Relaxed point defects in Mg3Te2I2 (P-3m1)

Each is one defect in a periodic cell, named by the atoms that it adds and removes. Nearby atoms may have rearranged, and its site needn't be the most stable one. Unless it was free, the lattice is the bulk crystal's, which may come from another functional.

Mg in place of one I atom (I13Mg22Te14, charge +3), relaxed in r2SCAN+rVV10:
49
Lattice="-8.3556 -7.2361 0 -10.4445 3.6181 0 0 0 -13.6989" pbc="T T T"
Mg -10.387 -3.606 -13.652
Mg -8.392 -7.201 -13.643
Mg -6.275 -3.677 -13.645
Mg -12.529 0 -13.573
Te -12.475 -4.872 -12.003
Te -6.328 -1.225 -12.002
Te -8.329 2.474 -11.995
Te -14.617 -1.241 -11.919
Te -10.402 -1.195 -11.927
Te -2.105 -1.186 -11.916
Te -8.347 -4.826 -11.691
Mg -14.467 -3.711 -10.368
Mg -4.315 -0.101 -10.36
Mg -8.36 0.159 -10.361
Mg -6.126 -3.552 -10.298
Mg -10.569 -3.54 -10.302
Mg -10.441 3.448 -10.297
Mg -12.532 -0.009 -10.192
I -12.554 -2.445 -8.565
I -4.186 -2.4 -8.553
I -10.419 1.186 -8.559
I -6.269 1.192 -8.628
I -10.56 -6.113 -8.373
I -16.589 -2.488 -8.372
I -8.361 -2.303 -8.356
Mg -8.357 -4.85 -7.763
I -12.484 -4.789 -5.036
I -14.65 -1.168 -5.028
I -10.449 -1.233 -5.025
I -6.258 -1.247 -5.041
I -2.032 -1.174 -5.018
I -8.377 2.454 -5.034
Mg -14.622 -3.599 -3.413
Mg -12.529 0.013 -3.37
Mg -8.348 0 -3.421
Mg -4.164 0.015 -3.417
Mg -10.667 -3.476 -3.24
Mg -6.037 -3.482 -3.24
Mg -10.436 3.365 -3.233
Te -10.38 -5.991 -1.74
Te -8.347 -2.491 -1.75
Te -16.786 -2.381 -1.739
Te -6.267 1.204 -1.71
Te -12.601 -2.371 -1.59
Te -4.109 -2.376 -1.584
Te -10.446 1.13 -1.587
Mg -14.65 -3.63 -0.034
Mg -8.325 -0.019 -0.035
Mg -4.169 0.033 -0.032

Mg in place of one I atom (I13Mg22Te14, charge -1), relaxed in r2SCAN+rVV10:
49
Lattice="-8.3556 -7.2361 0 -10.4445 3.6181 0 0 0 -13.6989" pbc="T T T"
Mg -10.447 -3.603 -13.662
Mg -4.215 0 -13.681
Te -12.571 -4.801 -11.954
Te -8.367 -4.825 -11.955
Te -14.645 -1.207 -11.972
Te -6.307 -1.212 -11.972
Te -2.106 -1.195 -11.961
Te -8.389 2.414 -11.959
Te -10.474 -1.188 -11.943
Mg -14.627 -3.608 -10.26
Mg -10.48 -3.628 -10.253
Mg -6.286 -3.612 -10.285
Mg -8.371 0.009 -10.254
Mg -4.215 0.003 -10.276
Mg -0.037 -0.015 -10.26
Mg -12.551 0.003 -10.247
I -10.457 -6.034 -8.568
I -12.548 -2.411 -8.579
I -8.37 -2.439 -8.571
I -4.204 -2.418 -8.606
I -10.453 1.197 -8.573
I -6.288 1.227 -8.595
I -16.773 -2.391 -8.546
Mg -8.065 -4.907 -5.354
I -12.405 -4.801 -5.07
I -14.451 -1.286 -5.141
I -10.342 -1.301 -5.078
I -2.17 -1.337 -5.124
I -6.181 -1.035 -5.134
I -8.292 2.412 -5.119
Mg -6.206 -3.52 -3.537
Mg -8.307 0.001 -3.454
Mg -0.126 0.004 -3.499
Mg -14.616 -3.617 -3.445
Mg -12.502 -0.047 -3.442
Mg -4.132 0.016 -3.435
Mg -10.4 -3.672 -3.329
Te -16.753 -2.376 -1.775
Te -10.422 1.199 -1.756
Te -12.531 -2.42 -1.686
Te -8.346 -2.398 -1.702
Te -4.155 -2.417 -1.727
Te -6.256 1.214 -1.721
Te -10.492 -6.062 -1.635
Mg -6.265 -3.638 -0.055
Mg -18.78 -3.611 -0.034
Mg -14.699 -3.603 -0.03
Mg -12.529 0.023 -0.009
Mg -8.38 0.001 -0.008

Mg in place of one I atom (I13Mg22Te14, charge +2, atomic moments summing to 0.3 μB), relaxed in r2SCAN+rVV10:
49
Lattice="-8.3556 -7.2361 0 -10.4445 3.6181 0 0 0 -13.6989" pbc="T T T"
Mg -8.376 -7.209 -13.668
Mg -6.277 -3.659 -13.667
Mg -10.401 -3.618 -13.67
Mg -12.529 0.002 -13.603
Te -12.48 -4.863 -11.982
Te -6.313 -1.223 -11.982
Te -8.333 2.472 -11.981
Te -8.343 -4.823 -11.896
Te -14.628 -1.229 -11.931
Te -10.402 -1.204 -11.941
Te -2.091 -1.174 -11.929
Mg -14.507 -3.685 -10.311
Mg -10.473 -3.595 -10.267
Mg -6.22 -3.6 -10.263
Mg -4.277 -0.069 -10.306
Mg -8.353 0.119 -10.312
Mg -10.437 3.566 -10.261
Mg -12.531 -0.002 -10.218
I -12.547 -2.427 -8.586
I -4.181 -2.396 -8.578
I -10.424 1.186 -8.583
I -6.267 1.198 -8.592
I -10.398 -6.009 -8.469
I -8.352 -2.455 -8.466
I -16.751 -2.39 -8.466
Mg -8.354 -4.826 -6.748
I -12.495 -4.813 -5.073
I -14.648 -1.18 -5.062
I -10.453 -1.235 -5.055
I -6.262 -1.244 -5.076
I -2.049 -1.183 -5.067
I -8.363 2.435 -5.07
Mg -14.622 -3.611 -3.424
Mg -12.535 0.01 -3.394
Mg -8.348 -0.009 -3.429
Mg -4.168 0.003 -3.427
Mg -10.602 -3.53 -3.311
Mg -6.114 -3.53 -3.315
Mg -10.437 3.439 -3.315
Te -10.4 -6.01 -1.766
Te -8.351 -2.471 -1.774
Te -16.763 -2.397 -1.766
Te -6.266 1.199 -1.707
Te -12.581 -2.389 -1.632
Te -4.139 -2.393 -1.631
Te -10.444 1.151 -1.637
Mg -14.636 -3.626 -0.006
Mg -8.334 -0.012 -0.008
Mg -4.171 0.016 -0.006

Mg in place of one Te atom (I14Mg22Te13, charge +2), relaxed in r2SCAN+rVV10:
49
Lattice="-8.3556 -7.2361 0 -10.4445 3.6181 0 0 0 -13.6989" pbc="T T T"
Mg -8.358 -4.795 -12.102
Te -12.501 -4.813 -11.971
Te -10.48 -1.255 -11.961
Te -6.244 -1.267 -11.961
Te -14.677 -1.162 -11.965
Te -2.062 -1.183 -11.965
Te -8.357 2.422 -11.977
Mg -8.334 -0.016 -10.254
Mg -14.64 -3.626 -10.242
Mg -12.543 0.017 -10.218
Mg -4.171 0.019 -10.224
Mg -10.699 -3.484 -10.087
Mg -6.019 -3.482 -10.076
Mg -10.442 3.357 -10.111
I -10.389 -5.989 -8.667
I -8.353 -2.484 -8.69
I -16.792 -2.392 -8.678
I -6.267 1.202 -8.608
I -12.68 -2.363 -8.502
I -4.073 -2.315 -8.48
I -10.406 1.082 -8.522
I -12.528 -4.824 -5.09
I -8.356 -4.819 -5.086
I -14.672 -1.218 -5.107
I -10.404 -1.24 -5.101
I -6.272 -1.208 -5.081
I -2.061 -1.154 -5.099
I -8.356 2.426 -5.086
Mg -12.531 0.004 -3.582
Mg -8.35 -7.217 -3.466
Mg -14.66 -3.642 -3.474
Mg -10.437 -3.633 -3.471
Mg -6.282 -3.627 -3.47
Mg -8.318 -0.012 -3.467
Mg -4.176 0.045 -3.472
Te -12.631 -2.372 -1.789
Te -4.102 -2.369 -1.797
Te -10.443 1.11 -1.772
Te -6.271 1.194 -1.685
Te -10.415 -6.013 -1.625
Te -8.364 -2.47 -1.594
Te -16.767 -2.399 -1.617
Mg -10.699 -3.486 -0.151
Mg -6.029 -3.481 -0.151
Mg -10.442 3.354 -0.14
Mg -14.625 -3.618 -0.027
Mg -12.545 0.01 -0.037
Mg -8.355 -0.012 -0.015
Mg -4.177 -0.004 -0.029

Mg in place of one Te atom (I14Mg22Te13, charge +4), relaxed in r2SCAN+rVV10:
49
Lattice="-8.3556 -7.2361 0 -10.4445 3.6181 0 0 0 -13.6989" pbc="T T T"
Te -12.536 -4.889 -11.953
Mg -8.347 -2.556 -12.036
Te -8.38 2.444 -11.987
Te -14.605 -1.224 -11.943
Te -10.644 -1.202 -11.899
Te -6.054 -1.192 -11.892
Te -2.032 -1.187 -11.943
Mg -14.661 -3.676 -10.202
Mg -8.3 0.185 -10.201
Mg -4.092 -0.002 -10.087
Mg -12.548 0.051 -10.079
Mg -10.959 -3.612 -9.987
Mg -5.766 -3.632 -9.975
Mg -10.47 3.289 -10.043
I -8.352 -2.64 -9.041
I -16.805 -2.457 -8.654
I -10.365 -6.022 -8.582
I -6.242 1.179 -8.537
I -12.758 -2.358 -8.398
I -10.378 1.022 -8.423
I -4.031 -2.324 -8.337
I -12.578 -4.882 -5.164
I -14.655 -1.252 -5.15
I -2.055 -1.191 -5.153
I -8.363 2.483 -5.202
I -10.353 -1.302 -5.056
I -8.376 -4.785 -5.036
I -6.328 -1.282 -5.033
Mg -12.531 -0.025 -3.659
Mg -4.163 -0.002 -3.562
Mg -8.317 0.168 -3.629
Mg -14.661 -3.666 -3.531
Mg -10.57 -3.727 -3.531
Mg -6.216 -3.731 -3.497
Mg -10.442 3.602 -3.548
Te -12.644 -2.398 -1.823
Te -4.09 -2.411 -1.845
Te -10.444 1.079 -1.828
Te -10.433 -6.077 -1.694
Te -16.757 -2.48 -1.661
Te -6.255 1.149 -1.742
Te -8.354 -2.632 -1.145
Mg -10.866 -3.674 -0.197
Mg -5.849 -3.689 -0.192
Mg -10.476 3.348 -0.187
Mg -14.627 -3.683 -0.073
Mg -4.134 -0.059 -0.115
Mg -12.55 0.016 -0.111
Mg -8.352 0.152 -0.124

Mg in place of one Te atom (I14Mg22Te13, charge -2), relaxed in r2SCAN+rVV10:
49
Lattice="-8.3556 -7.2361 0 -10.4445 3.6181 0 0 0 -13.6989" pbc="T T T"
Mg -14.577 -3.645 -13.67
Mg -8.336 -0.078 -13.691
Mg -4.194 0.022 -13.666
Mg -12.696 -0.042 -13.645
Mg -18.693 -3.648 -13.538
Mg -8.252 -4.878 -12.003
Te -12.361 -4.839 -11.991
Te -14.943 -1.281 -11.975
Te -6.314 -1.336 -11.971
Te -2.169 -1.309 -12.012
Te -10.506 -1.188 -11.986
Te -8.195 2.225 -11.996
Mg -18.687 -3.597 -10.387
Mg -14.581 -3.651 -10.294
Mg -8.358 -0.054 -10.264
Mg -12.704 -0.032 -10.324
Mg -4.151 -0.005 -10.3
Mg -10.118 -3.554 -10.203
Mg -6.59 -3.658 -9.968
I -12.503 -2.422 -8.679
I -10.513 1.247 -8.705
I -10.442 -6.078 -8.59
I -4.258 -2.432 -8.603
I -6.215 1.196 -8.628
I -16.629 -2.541 -8.466
I -8.406 -2.16 -8.271
I -12.537 -4.769 -5.13
I -8.365 -4.819 -5.123
I -14.591 -1.167 -5.121
I -10.552 -1.156 -5.098
I -2.066 -1.193 -5.081
I -6.177 -1.146 -5.114
I -8.378 2.408 -5.14
Mg -14.612 -3.592 -3.452
Mg -6.257 -3.612 -3.514
Mg -8.383 0.1 -3.507
Mg -8.369 -7.23 -3.371
Mg -10.468 -3.621 -3.441
Mg -12.539 0.032 -3.369
Mg -4.145 0.052 -3.411
Te -8.373 -2.259 -1.956
Te -16.679 -2.452 -1.821
Te -10.44 -6.021 -1.745
Te -12.528 -2.407 -1.677
Te -4.24 -2.414 -1.722
Te -10.461 1.233 -1.67
Te -6.258 1.224 -1.744
Mg -6.476 -3.587 -0.19
Mg -10.182 -3.538 -0.01

Mg in place of one Te atom (I14Mg22Te13, charge -4), relaxed in r2SCAN+rVV10:
49
Lattice="-8.3556 -7.2361 0 -10.4445 3.6181 0 0 0 -13.6989" pbc="T T T"
Mg -8.299 -0.014 -13.65
Mg -4.184 0.09 -13.667
Mg -8.396 -7.212 -13.555
Mg -14.683 -3.648 -13.639
Mg -10.4 -3.553 -13.562
Mg -12.555 -0.006 -13.624
Mg -6.251 -3.654 -13.547
Mg -8.35 -4.806 -12.21
Te -12.596 -4.775 -11.97
Te -2.207 -1.253 -12.011
Te -10.424 -1.061 -11.963
Te -6.208 -1.126 -11.984
Te -14.517 -1.278 -11.945
Te -8.337 2.347 -11.944
Mg -8.364 -6.955 -10.424
Mg -6.496 -3.783 -10.414
Mg -10.174 -3.67 -10.418
Mg -14.63 -3.631 -10.256
Mg -12.536 0.017 -10.281
Mg -8.331 0.003 -10.258
Mg -4.176 0.041 -10.301
I -4.256 -2.458 -8.683
I -12.433 -2.431 -8.67
I -10.493 1.317 -8.667
I -6.263 1.207 -8.562
I -10.551 -6.104 -8.505
I -16.589 -2.482 -8.472
I -8.366 -2.241 -8.456
I -12.558 -4.754 -5.13
I -8.356 -4.814 -5.101
I -14.594 -1.157 -5.109
I -10.524 -1.196 -5.117
I -6.193 -1.198 -5.137
I -2.048 -1.242 -5.109
I -8.401 2.358 -5.133
Mg -8.373 0.008 -3.461
Mg -8.365 -7.227 -3.362
Mg -14.627 -3.602 -3.45
Mg -10.446 -3.588 -3.368
Mg -6.265 -3.613 -3.364
Mg -12.542 0.012 -3.355
Mg -4.169 0.005 -3.446
Te -10.518 -6.046 -1.821
Te -16.645 -2.469 -1.818
Te -8.354 -2.302 -1.839
Te -6.278 1.22 -1.765
Te -12.521 -2.409 -1.678
Te -4.206 -2.418 -1.698
Te -10.456 1.236 -1.685

Mg in place of one Te atom (I14Mg22Te13, charge +1, atomic moments summing to 0.3 μB), relaxed in r2SCAN+rVV10:
49
Lattice="-8.3556 -7.2361 0 -10.4445 3.6181 0 0 0 -13.6989" pbc="T T T"
Mg -8.385 -4.886 -12.095
Te -12.486 -4.823 -11.977
Te -6.257 -1.278 -11.957
Te -14.729 -1.192 -11.966
Te -10.496 -1.21 -11.965
Te -2.114 -1.221 -11.982
Te -8.303 2.351 -11.995
Mg -8.352 -0.01 -10.27
Mg -14.642 -3.634 -10.247
Mg -12.563 0.033 -10.248
Mg -4.17 0.031 -10.236
Mg -10.4 3.555 -10.238
Mg -10.679 -3.497 -10.145
Mg -6.054 -3.545 -10.071
I -8.369 -2.487 -8.696
I -10.422 -5.974 -8.649
I -16.72 -2.406 -8.588
I -10.423 1.188 -8.604
I -6.271 1.193 -8.603
I -12.645 -2.355 -8.533
I -4.096 -2.323 -8.498
I -12.528 -4.819 -5.065
I -8.357 -4.829 -5.088
I -14.652 -1.227 -5.071
I -10.444 -1.222 -5.136
I -6.239 -1.199 -5.122
I -2.06 -1.174 -5.081
I -8.351 2.432 -5.067
Mg -10.439 -3.622 -3.47
Mg -6.284 -3.613 -3.486
Mg -12.525 -0.011 -3.515
Mg -8.323 -0.011 -3.509
Mg -8.359 -7.219 -3.42
Mg -14.646 -3.635 -3.417
Mg -4.163 0.028 -3.445
Te -8.358 -2.373 -1.772
Te -4.148 -2.397 -1.77
Te -10.443 1.125 -1.753
Te -12.59 -2.397 -1.729
Te -6.258 1.186 -1.694
Te -10.398 -6.018 -1.627
Te -16.782 -2.401 -1.609
Mg -10.503 -3.487 -0.103
Mg -6.189 -3.474 -0.142
Mg -14.622 -3.638 -0.003
Mg -12.573 0.005 -0.014
Mg -8.343 -0.037 -0.014
Mg -4.173 -0.013 -0.009
Mg -10.433 3.33 -0.042

Mg in place of one Te atom (I14Mg22Te13, charge +3, atomic moments summing to 0.3 μB), relaxed in r2SCAN+rVV10:
49
Lattice="-8.3556 -7.2361 0 -10.4445 3.6181 0 0 0 -13.6989" pbc="T T T"
Mg -8.365 -2.946 -12.087
Te -12.531 -4.878 -11.958
Te -14.601 -1.191 -11.952
Te -8.39 2.445 -11.973
Te -10.529 -1.22 -11.942
Te -6.177 -1.241 -11.939
Te -2.046 -1.178 -11.947
Mg -14.649 -3.655 -10.217
Mg -8.327 0.101 -10.205
Mg -10.809 -3.602 -10.052
Mg -12.544 0.041 -10.126
Mg -4.116 0.002 -10.128
Mg -10.456 3.372 -10.083
Mg -5.901 -3.595 -10.04
I -8.352 -2.527 -8.833
I -16.786 -2.421 -8.66
I -10.369 -6.01 -8.611
I -6.252 1.185 -8.564
I -12.684 -2.376 -8.471
I -10.4 1.087 -8.479
I -4.079 -2.338 -8.416
I -12.538 -4.856 -5.12
I -8.366 -4.82 -5.066
I -14.664 -1.254 -5.116
I -10.377 -1.282 -5.073
I -6.314 -1.259 -5.059
I -2.06 -1.19 -5.128
I -8.351 2.412 -5.118
Mg -12.531 -0.025 -3.611
Mg -14.649 -3.668 -3.502
Mg -10.481 -3.676 -3.484
Mg -6.266 -3.687 -3.48
Mg -8.326 0.031 -3.499
Mg -4.179 0.003 -3.535
Mg -10.437 3.592 -3.525
Te -12.629 -2.404 -1.788
Te -4.109 -2.409 -1.821
Te -10.452 1.117 -1.787
Te -10.428 -6.073 -1.692
Te -16.756 -2.464 -1.66
Te -6.258 1.163 -1.708
Te -8.365 -2.526 -1.415
Mg -10.792 -3.681 -0.187
Mg -5.926 -3.674 -0.188
Mg -10.465 3.409 -0.15
Mg -12.55 0.016 -0.09
Mg -4.143 -0.047 -0.088
Mg -8.365 0.101 -0.076
Mg -14.63 -3.661 -0.042

Mg in place of one Te atom (I14Mg22Te13, charge -1, atomic moments summing to 0.3 μB), relaxed in r2SCAN+rVV10:
49
Lattice="-8.3556 -7.2361 0 -10.4445 3.6181 0 0 0 -13.6989" pbc="T T T"
Mg -14.587 -3.624 -13.685
Mg -12.62 -0.016 -13.664
Mg -8.359 -0.039 -13.689
Mg -4.201 0.009 -13.683
Te -12.394 -4.851 -11.984
Mg -8.238 -4.788 -11.967
Te -6.339 -1.351 -11.968
Te -14.858 -1.23 -11.976
Te -10.473 -1.25 -11.983
Te -2.099 -1.217 -11.998
Te -8.29 2.354 -12.001
Mg -14.591 -3.633 -10.296
Mg -12.635 -0.025 -10.32
Mg -8.371 -0.029 -10.28
Mg -4.165 -0.02 -10.289
Mg -18.74 -3.6 -10.232
Mg -10.202 -3.602 -10.103
Mg -6.504 -3.631 -9.909
I -12.514 -2.427 -8.659
I -10.5 1.209 -8.672
I -6.237 1.192 -8.653
I -4.209 -2.423 -8.592
I -10.459 -6.093 -8.538
I -16.634 -2.53 -8.457
I -8.4 -2.192 -8.299
I -12.545 -4.784 -5.13
I -8.361 -4.823 -5.127
I -14.594 -1.172 -5.119
I -10.519 -1.172 -5.095
I -6.206 -1.16 -5.103
I -2.073 -1.204 -5.09
I -8.373 2.385 -5.132
Mg -14.615 -3.611 -3.471
Mg -10.454 -3.615 -3.473
Mg -6.264 -3.615 -3.516
Mg -8.377 0.059 -3.48
Mg -12.534 0.022 -3.405
Mg -4.171 0.039 -3.442
Mg -0.004 -0.001 -3.437
Te -8.373 -2.318 -1.886
Te -10.461 -6.041 -1.777
Te -16.674 -2.458 -1.835
Te -12.532 -2.411 -1.693
Te -4.204 -2.404 -1.724
Te -10.462 1.225 -1.687
Te -6.27 1.212 -1.72
Mg -6.361 -3.612 -0.215
Mg -10.316 -3.606 -0.078
Mg -8.303 -7.187 0

Mg in place of one Te atom (I14Mg22Te13, charge -3, atomic moments summing to 0.3 μB), relaxed in r2SCAN+rVV10:
49
Lattice="-8.3556 -7.2361 0 -10.4445 3.6181 0 0 0 -13.6989" pbc="T T T"
Mg -8.318 -0.04 -13.667
Mg -4.188 0.061 -13.661
Mg -14.624 -3.644 -13.65
Mg -10.336 -3.521 -13.637
Mg -12.622 -0.015 -13.625
Mg -10.411 3.587 -13.549
Mg -8.344 -4.843 -12.169
Te -12.507 -4.806 -11.966
Te -14.698 -1.269 -11.962
Te -2.186 -1.267 -12.006
Te -6.26 -1.226 -11.969
Te -10.468 -1.101 -11.966
Te -8.262 2.288 -11.963
Mg -8.282 -7.062 -10.415
Mg -14.591 -3.634 -10.265
Mg -10.138 -3.596 -10.346
Mg -12.616 0 -10.294
Mg -4.173 0.013 -10.29
Mg -6.572 -3.726 -10.246
Mg -8.347 -0.012 -10.243
I -12.456 -2.419 -8.669
I -10.497 1.303 -8.689
I -10.479 -6.062 -8.579
I -4.261 -2.442 -8.644
I -6.234 1.212 -8.579
I -16.612 -2.502 -8.477
I -8.383 -2.205 -8.372
I -12.545 -4.757 -5.122
I -8.359 -4.815 -5.101
I -14.598 -1.158 -5.11
I -10.532 -1.182 -5.099
I -6.179 -1.178 -5.118
I -2.054 -1.209 -5.097
I -8.386 2.391 -5.131
Mg -8.364 0.049 -3.485
Mg -8.368 -7.223 -3.36
Mg -14.628 -3.597 -3.448
Mg -10.453 -3.605 -3.397
Mg -6.264 -3.612 -3.425
Mg -12.539 0.026 -3.372
Mg -4.154 0.042 -3.428
Te -8.362 -2.273 -1.88
Te -10.487 -6.033 -1.778
Te -16.657 -2.453 -1.807
Te -12.524 -2.4 -1.675
Te -4.213 -2.408 -1.708
Te -10.458 1.235 -1.678
Te -6.269 1.229 -1.748
Mg -6.333 -3.604 -0.016

I in place of one Te atom (I29Mg42Te27, charge +1), relaxed in r2SCAN+rVV10:
98
Lattice="0 -14.4723 0 -14.6223 3.6181 0 -6.2667 -3.6181 -13.6989" pbc="T T T"
Mg -16.708 -14.475 -13.693
Mg -6.268 -10.853 -13.694
Mg -10.452 -3.623 -13.692
Te -10.423 -15.666 -11.972
I -6.27 -15.682 -11.977
Te -12.54 -12.057 -11.981
Te -8.359 -12.088 -11.974
Te -16.739 -12.045 -11.973
Te -18.8 -8.469 -11.974
Te -6.267 -8.453 -11.983
Te -14.619 -8.436 -11.984
Te -10.442 -8.442 -11.984
Te -16.713 -4.823 -11.982
Te -12.53 -4.817 -11.989
Te -8.334 -4.81 -11.971
Te -18.824 -1.195 -11.972
Te -14.628 -1.203 -11.984
Mg -12.557 -14.464 -10.255
Mg -6.267 -10.854 -10.255
Mg -14.611 -10.84 -10.253
Mg -10.46 -10.84 -10.255
Mg -8.362 -7.259 -10.254
Mg -16.69 -7.223 -10.253
Mg -12.526 -7.223 -10.256
Mg -18.793 -3.643 -10.253
Mg -14.621 -3.612 -10.257
Mg -10.458 -3.625 -10.256
Mg -16.707 -0.004 -10.257
Mg -8.502 -14.393 -10.157
Mg -18.659 -10.769 -10.156
Mg -6.268 -3.782 -10.156
I -14.643 -13.254 -8.609
I -6.272 -13.309 -8.634
I -8.352 -9.67 -8.608
I -4.174 -9.675 -8.607
I -12.533 -9.632 -8.608
I -14.609 -6.011 -8.608
I -10.426 -6.022 -8.605
I -16.723 -2.406 -8.611
I -12.526 -2.397 -8.613
I -8.33 -2.397 -8.637
I -4.211 -2.391 -8.636
I -10.514 -13.234 -8.546
I -16.654 -9.613 -8.539
I -6.266 -6.109 -8.549
I -16.72 -12.051 -5.072
I -12.539 -12.053 -5.07
I -8.364 -12.065 -5.077
I -4.172 -12.073 -5.069
I -6.265 -8.454 -5.09
I -14.619 -8.435 -5.07
I -10.453 -8.448 -5.077
I -16.707 -4.829 -5.075
I -12.538 -4.83 -5.073
I -8.355 -4.817 -5.088
I -4.18 -4.816 -5.095
I -14.624 -1.208 -5.079
I -10.44 -1.202 -5.092
I -6.266 -1.196 -5.075
Mg -8.336 -7.243 -3.454
Mg -4.181 -7.215 -3.451
Mg -4.18 -14.474 -3.417
Mg -14.626 -10.857 -3.445
Mg -10.451 -10.851 -3.422
Mg -6.29 -10.867 -3.444
Mg -2.094 -10.851 -3.447
Mg -12.527 -7.234 -3.445
Mg -14.622 -3.621 -3.427
Mg -10.438 -3.596 -3.45
Mg -6.268 -3.61 -3.434
Mg -2.106 -3.632 -3.447
Mg -12.518 -0.017 -3.448
Mg -8.354 0.003 -3.428
Te -6.264 -13.259 -1.694
Te -2.074 -13.257 -1.664
Te -12.553 -9.639 -1.658
Te -8.367 -9.64 -1.697
Te -4.214 -9.629 -1.74
Te -14.624 -6.051 -1.662
Te -10.411 -6.008 -1.741
Te -6.268 -6.026 -1.713
Te -2.088 -6.04 -1.701
Te -12.533 -2.425 -1.7
Te -8.35 -2.406 -1.707
Te -4.167 -2.409 -1.697
Te -14.623 1.16 -1.736
Te -10.453 1.21 -1.702
Mg -2.215 -10.784 -0.077
Mg -12.411 -7.163 -0.077
Mg -14.624 3.473 -0.076
Mg -6.28 -10.849 0
Mg -8.35 -7.226 -0.001
Mg -4.189 -7.227 -0.002
Mg -10.433 -3.609 0
Mg -6.262 -3.612 -0.002
Mg -2.092 -3.631 0.001
Mg -12.529 -0.015 -0.001
Mg -8.358 0.002 0

One Mg vacancy (I28Mg41Te28, charge -2), relaxed in r2SCAN+rVV10:
97
Lattice="0 -14.4723 0 -14.6223 3.6181 0 -6.2667 -3.6181 -13.6989" pbc="T T T"
Mg -16.784 -14.475 -13.696
Mg -12.518 -14.483 -13.695
Mg -8.315 -14.535 -13.697
Mg -14.635 -10.866 -13.695
Mg -10.443 -10.855 -13.697
Te -10.442 -15.681 -11.978
Te -6.268 -15.644 -11.974
Te -16.711 -12.061 -11.976
Te -12.536 -12.063 -11.988
Te -8.361 -12.053 -11.997
Te -18.796 -8.437 -11.998
Te -14.624 -8.445 -11.991
Te -10.449 -8.447 -11.996
Te -6.269 -8.439 -11.982
Te -16.713 -4.829 -12.003
Te -12.54 -4.821 -12
Te -8.385 -4.838 -11.981
Te -18.773 -1.22 -11.979
Te -14.615 -1.204 -11.996
Mg -6.267 -3.617 -10.527
Mg -12.524 -14.488 -10.272
Mg -8.294 -14.472 -10.278
Mg -18.864 -10.857 -10.278
Mg -14.639 -10.869 -10.271
Mg -10.441 -10.853 -10.276
Mg -6.269 -10.842 -10.28
Mg -16.723 -7.231 -10.281
Mg -12.53 -7.235 -10.28
Mg -8.381 -7.175 -10.28
Mg -10.406 -3.668 -10.28
Mg -18.776 -3.559 -10.282
Mg -14.626 -3.623 -10.284
Mg -16.748 -0.055 -10.275
I -8.33 -2.417 -8.652
I -14.628 -13.286 -8.623
I -10.435 -13.268 -8.623
I -6.269 -13.206 -8.568
I -12.548 -9.659 -8.62
I -16.723 -9.649 -8.627
I -8.364 -9.622 -8.63
I -4.178 -9.622 -8.631
I -10.496 -6.055 -8.569
I -14.624 -6.045 -8.622
I -6.268 -6.004 -8.65
I -16.664 -2.442 -8.567
I -12.518 -2.436 -8.632
I -4.199 -2.419 -8.648
I -8.372 -12.037 -5.067
I -4.225 -12.031 -5.131
I -10.394 -8.417 -5.131
I -6.266 -8.427 -5.077
I -16.71 -4.851 -5.068
I -12.526 -4.85 -5.069
I -8.342 -4.813 -5.081
I -4.167 -4.823 -5.071
I -14.621 -1.267 -5.131
I -10.456 -1.203 -5.075
I -6.262 -1.185 -5.075
I -16.693 -12.053 -5.05
I -12.56 -12.055 -5.047
I -14.624 -8.469 -5.05
Mg -4.143 -14.417 -3.423
Mg -2.114 -10.914 -3.416
Mg -10.484 -10.804 -3.419
Mg -6.264 -10.849 -3.415
Mg -12.509 -7.298 -3.419
Mg -8.359 -7.237 -3.419
Mg -4.166 -7.241 -3.418
Mg -14.621 -3.63 -3.419
Mg -10.449 -3.619 -3.423
Mg -6.252 -3.603 -3.428
Mg -2.026 -3.615 -3.421
Mg -12.597 0 -3.421
Mg -8.366 0.016 -3.426
Mg -14.624 -10.855 -3.172
Te -6.275 -13.268 -1.703
Te -2.118 -13.252 -1.719
Te -8.35 -9.651 -1.698
Te -12.505 -9.634 -1.718
Te -4.177 -9.643 -1.695
Te -14.621 -6.033 -1.716
Te -10.441 -6.025 -1.703
Te -6.265 -6.027 -1.708
Te -2.094 -6.035 -1.701
Te -12.529 -2.42 -1.702
Te -8.354 -2.408 -1.711
Te -4.179 -2.411 -1.723
Te -14.623 1.173 -1.724
Te -10.449 1.208 -1.72
Mg -12.57 -7.301 0.001
Mg -0.001 -7.236 0
Mg -10.446 -3.616 -0.002
Mg -6.255 -3.606 -0.004
Mg -2.054 -3.553 -0.001
Mg -8.372 0.011 -0.004
Mg -4.107 0.003 -0.002
Mg -12.575 0.063 -0.001
